Relaxed crystal structures

TaNb2SnC2 (P-6m2), no spin, relaxed in r2SCAN:
{"group": "P-6m2", "cell": {"a": 3.197, "c": 9.624}, "sites": [["Ta", "1a", 0, 0, 0], ["Nb", "2h", "1/3", "2/3", 0.2561], ["C", "2i", "2/3", "1/3", 0.1385], ["Sn", "1b", 0, 0, 0.5]]}

TaNbC2 (P63/mmc), no spin, relaxed in r2SCAN:
{"group": "P6_3/mmc", "cell": {"a": 3.131, "c": 10.499}, "sites": [["Nb", "2a", 0, 0, 0], ["Ta", "2d", "2/3", "1/3", 0.25], ["C", "4f", "1/3", "2/3", 0.1222]]}

TaNb2Ga2C2 (P63/mmc), relaxed in r2SCAN:
{"group": "P6_3/mmc", "cell": {"a": 3.12, "c": 23.823}, "sites": [["Ta", "2a", 0, 0, 0], ["Nb", "4f", "1/3", "2/3", 0.1064], ["Ga", "4e", 0, 0, 0.1984], ["C", "4f", "2/3", "1/3", 0.055]]}

TaNb2Ge2C2 (P63/mmc), relaxed in r2SCAN:
{"group": "P6_3/mmc", "cell": {"a": 3.162, "c": 22.98}, "sites": [["Ta", "2a", 0, 0, 0], ["Nb", "4f", "1/3", "2/3", 0.1095], ["Ge", "4e", 0, 0, 0.1972], ["C", "4f", "2/3", "1/3", 0.0559]]}

Ta4Nb4Ge3C6 (P-6m2), relaxed in r2SCAN:
{"group": "P-6m2", "cell": {"a": 3.174, "c": 25.658}, "sites": [["Ge", "1a", 0, 0, 0], ["Nb", "2h", "1/3", "2/3", 0.0808], ["C", "2i", "2/3", "1/3", 0.127], ["Ta", "2g", 0, 0, 0.1753], ["C", "2h", "1/3", "2/3", 0.2271], ["Ta", "2i", "2/3", "1/3", 0.2787], ["C", "2g", 0, 0, 0.327], ["Nb", "2h", "1/3", "2/3", 0.3734], ["Ge", "2i", "2/3", "1/3", 0.453]]}

TaNb2GeC2 (P63/mmc), no spin, relaxed in r2SCAN:
{"group": "P6_3/mmc", "cell": {"a": 3.15, "c": 18.453}, "sites": [["Ta", "2a", 0, 0, 0], ["Nb", "4f", "1/3", "2/3", 0.1369], ["Ge", "2b", 0, 0, 0.25], ["C", "4f", "2/3", "1/3", 0.0699]]}

TaNbSnC (P63/mmc), relaxed in r2SCAN:
{"group": "P6_3/mmc", "cell": {"a": 3.184, "c": 29.651}, "sites": [["Ta", "4f", "1/3", "2/3", 0.0409], ["C", "4e", 0, 0, 0.0808], ["Nb", "4f", "2/3", "1/3", 0.1226], ["Sn", "4f", "1/3", "2/3", 0.2007]]}

Ta2Nb2SnC2 (P63/mmc), no spin, relaxed in r2SCAN:
{"group": "P6_3/mmc", "cell": {"a": 3.163, "c": 24.021}, "sites": [["Ta", "4f", "1/3", "2/3", 0.0507], ["C", "4e", 0, 0, 0.1003], ["Nb", "4f", "2/3", "1/3", 0.1522], ["Sn", "2c", "1/3", "2/3", 0.25]]}

TaNbSnC (P-3m1), no spin, relaxed in r2SCAN:
{"group": "P-3m1", "cell": {"a": 3.15, "c": 15.725}, "sites": [["Ta", "2d", "1/3", "2/3", 0.078], ["C", "2c", 0, 0, 0.1551], ["Nb", "2d", "2/3", "1/3", 0.2342], ["Sn", "2d", "1/3", "2/3", 0.3921]]}

TaNbInC (P-3m1), relaxed in r2SCAN:
{"group": "P-3m1", "cell": {"a": 3.148, "c": 14.938}, "sites": [["Ta", "2d", "1/3", "2/3", 0.082], ["C", "2c", 0, 0, 0.1629], ["Nb", "2d", "2/3", "1/3", 0.2464], ["In", "2d", "1/3", "2/3", 0.4077]]}

Ta12Nb12Sn7C12 (P-6m2), relaxed in r2SCAN:
{"group": "P-6m2", "cell": {"a": 3.166, "c": 74.931}, "sites": [["Sn", "1c", "1/3", "2/3", 0], ["Nb", "2i", "2/3", "1/3", 0.0313], ["C", "2g", 0, 0, 0.0479], ["Ta", "2h", "1/3", "2/3", 0.0638], ["Ta", "2i", "2/3", "1/3", 0.0963], ["C", "2g", 0, 0, 0.1122], ["Nb", "2h", "1/3", "2/3", 0.1288], ["Sn", "2i", "2/3", "1/3", 0.1601], ["Nb", "2h", "1/3", "2/3", 0.1914], ["C", "2g", 0, 0, 0.2081], ["Ta", "2i", "2/3", "1/3", 0.2239], ["Ta", "2h", "1/3", "2/3", 0.2564], ["C", "2g", 0, 0, 0.2723], ["Nb", "2i", "2/3", "1/3", 0.2889], ["Sn", "2h", "1/3", "2/3", 0.3203], ["Nb", "2i", "2/3", "1/3", 0.3516], ["C", "2g", 0, 0, 0.3683], ["Ta", "2h", "1/3", "2/3", 0.3842], ["Ta", "2i", "2/3", "1/3", 0.4166], ["C", "2g", 0, 0, 0.4325], ["Nb", "2h", "1/3", "2/3", 0.4492], ["Sn", "2i", "2/3", "1/3", 0.4804]]}

TaNbInC (P63/mmc), relaxed in r2SCAN:
{"group": "P6_3/mmc", "cell": {"a": 3.15, "c": 30.076}, "sites": [["Ta", "4f", "1/3", "2/3", 0.0411], ["C", "4e", 0, 0, 0.0814], ["Nb", "4f", "2/3", "1/3", 0.1227], ["In", "4f", "1/3", "2/3", 0.2029]]}

Ta12Nb12In7C12 (P-6m2), relaxed in r2SCAN:
{"group": "P-6m2", "cell": {"a": 3.137, "c": 76.295}, "sites": [["In", "1c", "1/3", "2/3", 0], ["Nb", "2i", "2/3", "1/3", 0.0318], ["C", "2g", 0, 0, 0.0483], ["Ta", "2h", "1/3", "2/3", 0.0641], ["Ta", "2i", "2/3", "1/3", 0.0964], ["C", "2g", 0, 0, 0.1123], ["Nb", "2h", "1/3", "2/3", 0.1287], ["In", "2i", "2/3", "1/3", 0.1605], ["Nb", "2h", "1/3", "2/3", 0.1924], ["C", "2g", 0, 0, 0.2088], ["Ta", "2i", "2/3", "1/3", 0.2246], ["Ta", "2h", "1/3", "2/3", 0.2569], ["C", "2g", 0, 0, 0.2728], ["Nb", "2i", "2/3", "1/3", 0.2892], ["In", "2h", "1/3", "2/3", 0.321], ["Nb", "2i", "2/3", "1/3", 0.3528], ["C", "2g", 0, 0, 0.3693], ["Ta", "2h", "1/3", "2/3", 0.3851], ["Ta", "2i", "2/3", "1/3", 0.4174], ["C", "2g", 0, 0, 0.4334], ["Nb", "2h", "1/3", "2/3", 0.4497], ["In", "2i", "2/3", "1/3", 0.4814]]}

Ta12Nb12In7C12 (R3m), relaxed in r2SCAN:
{"group": "R3m", "cell": {"a": 3.139, "c": 227.322}, "sites": [["In", "3a", 0, 0, 0], ["Nb", "3a", "2/3", "1/3", 0.0107], ["C", "3a", "1/3", "2/3", 0.0162], ["Ta", "3a", 0, 0, 0.0215], ["Ta", "3a", "2/3", "1/3", 0.0324], ["C", "3a", 0, 0, 0.0378], ["Nb", "3a", "1/3", "2/3", 0.0431], ["In", "3a", "2/3", "1/3", 0.0539], ["Nb", "3a", "1/3", "2/3", 0.0645], ["C", "3a", 0, 0, 0.07], ["Ta", "3a", "2/3", "1/3", 0.0753], ["Ta", "3a", "1/3", "2/3", 0.0862], ["C", "3a", 0, 0, 0.0915], ["Nb", "3a", "2/3", "1/3", 0.097], ["In", "3a", "1/3", "2/3", 0.1077], ["Nb", "3a", "2/3", "1/3", 0.1184], ["C", "3a", 0, 0, 0.1239], ["Ta", "3a", "1/3", "2/3", 0.1292], ["Ta", "3a", "2/3", "1/3", 0.14], ["C", "3a", 0, 0, 0.1454], ["Nb", "3a", "1/3", "2/3", 0.1509], ["In", "3a", "2/3", "1/3", 0.1616], ["Nb", "3a", "1/3", "2/3", 0.1723], ["C", "3a", 0, 0, 0.1777], ["Ta", "3a", "2/3", "1/3", 0.183], ["In", "3a", "1/3", "2/3", 0.1936], ["Ta", "3a", "2/3", "1/3", 0.2043], ["C", "3a", 0, 0, 0.2096], ["Nb", "3a", "1/3", "2/3", 0.215], ["In", "3a", "2/3", "1/3", 0.2257], ["Nb", "3a", "1/3", "2/3", 0.2364], ["C", "3a", 0, 0, 0.2419], ["Ta", "3a", "2/3", "1/3", 0.2472], ["Ta", "3a", "1/3", "2/3", 0.2581], ["C", "3a", 0, 0, 0.2634], ["Nb", "3a", "2/3", "1/3", 0.2689], ["In", "3a", "1/3", "2/3", 0.2796], ["Nb", "3a", "2/3", "1/3", 0.2902], ["C", "3a", 0, 0, 0.2957], ["Ta", "3a", "1/3", "2/3", 0.3011], ["Ta", "3a", "2/3", "1/3", 0.3119], ["C", "3a", 0, 0, 0.3172], ["Nb", "3a", "1/3", "2/3", 0.3227]]}

Ta2Nb2InC2 (P-3m1), no spin, relaxed in r2SCAN:
{"group": "P-3m1", "cell": {"a": 3.136, "c": 24.488}, "sites": [["C", "1a", 0, 0, 0], ["Nb", "2d", "1/3", "2/3", 0.0496], ["In", "2d", "2/3", "1/3", 0.1492], ["Nb", "2d", "1/3", "2/3", 0.2483], ["C", "2c", 0, 0, 0.2996], ["Ta", "2d", "2/3", "1/3", 0.3491], ["Ta", "2d", "1/3", "2/3", 0.4492], ["C", "1b", 0, 0, 0.5]]}
